Relaxed structures: I41/amd Sn(110) on Pm-3m LuMg(110)

6 cells of Sn(110) on 4 of LuMg(110), with [001] along [1-11]; the film is strained by +2.0% and −3.2% in the plane and +0.8% along its normal. The learned potential PET-MAD placed the film on the substrate, for up to three pairs of terminations. DFT then relaxed up to 6 Å on each side of the interface, with the rest of the substrate held and the rest of the film rigid, and the same atoms of each slab alone.

The interface (Lu20Mg20Sn36), relaxed in r2SCAN+rVV10:
76
Lattice="3.7097 5.2462 0 -11.129 5.2462 0 0 0 38.4" pbc="T T F"
Mg -5.563 2.622 7.651
Mg -1.853 2.622 7.651
Mg -9.272 7.869 7.651
Mg -5.563 7.869 7.651
Lu -11.126 5.245 7.869
Lu -7.416 5.245 7.869
Lu -3.707 5.245 7.869
Lu 0.003 5.245 7.869
Lu -3.711 2.623 10.257
Lu -0.001 2.623 10.257
Lu -7.42 7.87 10.257
Lu -3.711 7.87 10.257
Mg -9.273 5.245 10.384
Mg -5.563 5.245 10.384
Mg -1.854 5.245 10.384
Mg 1.856 5.245 10.384
Lu 0 0 12.913
Mg -5.564 2.623 12.913
Mg -1.855 2.623 12.913
Mg 1.855 2.623 12.913
Lu -7.419 5.246 12.913
Lu -3.71 5.246 12.913
Lu 0 5.246 12.913
Mg -5.564 7.869 12.913
Mg -9.313 5.237 15.398
Mg -5.568 5.253 15.428
Lu 0.013 2.65 15.542
Lu -7.431 7.873 15.475
Lu -3.711 7.853 15.509
Lu -3.735 2.602 15.594
Mg 1.883 5.258 15.557
Mg -1.877 5.228 15.686
Lu -7.507 5.219 17.869
Mg -5.634 7.803 18.045
Lu -10.958 5.34 18.084
Mg -9.104 7.995 18.105
Mg -1.64 2.82 18.248
Lu -4.051 4.99 18.151
Lu 0.179 5.481 18.271
Mg -2.301 7.668 18.291
Sn -3.906 2.78 20.333
Sn 0.427 2.023 20.45
Sn -2.046 5.344 20.402
Sn -4.753 9.224 20.435
Sn 2.214 4.552 20.517
Sn -6.253 6.13 20.474
Sn -3.589 7.104 22.242
Sn -7.719 7.916 22.396
Sn -0.911 3.622 22.524
Sn 0.864 6.268 22.462
Sn -5.299 4.28 22.568
Sn -9.602 5.459 22.659
Sn -1.34 6.719 24.548
Sn -5.543 7.654 24.537
Sn -0.681 0.615 24.596
Sn 1.32 3.317 24.581
Sn -3.06 4.187 24.569
Sn -7.385 5.028 24.618
Sn -1.895 2.373 26.681
Sn -6.223 3.247 26.681
Sn -0.04 4.996 26.681
Sn -4.368 5.871 26.681
Sn -8.696 6.745 26.681
Sn -6.841 9.368 26.681
Sn 0.263 1.923 28.779
Sn -4.065 2.798 28.779
Sn 2.118 4.547 28.779
Sn -2.21 5.421 28.779
Sn -6.538 6.295 28.779
Sn -4.683 8.918 28.779
Sn -0.947 3.691 30.829
Sn -5.276 4.565 30.829
Sn -9.603 5.44 30.829
Sn 0.907 6.314 30.829
Sn -3.421 7.188 30.829
Sn -7.749 8.063 30.829

The strained slab of I41/amd Sn(110) alone (Sn36), relaxed in r2SCAN+rVV10:
36
Lattice="3.7097 5.2462 0 -11.129 5.2462 0 0 0 24" pbc="T T F"
Sn 0.855 2.232 6.788
Sn -3.474 3.106 6.787
Sn -7.801 3.98 6.787
Sn 2.71 4.855 6.788
Sn -1.619 5.728 6.787
Sn -5.946 6.603 6.787
Sn -1.007 3.464 8.735
Sn -5.333 4.339 8.735
Sn -9.661 5.214 8.735
Sn 0.847 6.087 8.735
Sn -3.478 6.963 8.735
Sn -7.807 7.837 8.735
Sn -0.436 0.924 10.911
Sn 1.42 3.547 10.911
Sn -2.91 4.42 10.911
Sn -7.238 5.295 10.911
Sn -1.055 7.043 10.911
Sn -5.383 7.918 10.911
Sn -2.011 2.413 13.02
Sn -6.339 3.288 13.02
Sn -0.156 5.036 13.02
Sn -4.484 5.911 13.02
Sn -8.812 6.785 13.02
Sn -6.957 9.408 13.02
Sn 0.147 1.963 15.117
Sn -4.181 2.838 15.117
Sn 2.001 4.587 15.117
Sn -2.326 5.461 15.117
Sn -6.654 6.335 15.117
Sn -4.8 8.958 15.117
Sn -1.064 3.731 17.167
Sn -5.392 4.605 17.167
Sn -9.72 5.48 17.167
Sn 0.791 6.354 17.167
Sn -3.537 7.228 17.167
Sn -7.865 8.103 17.167
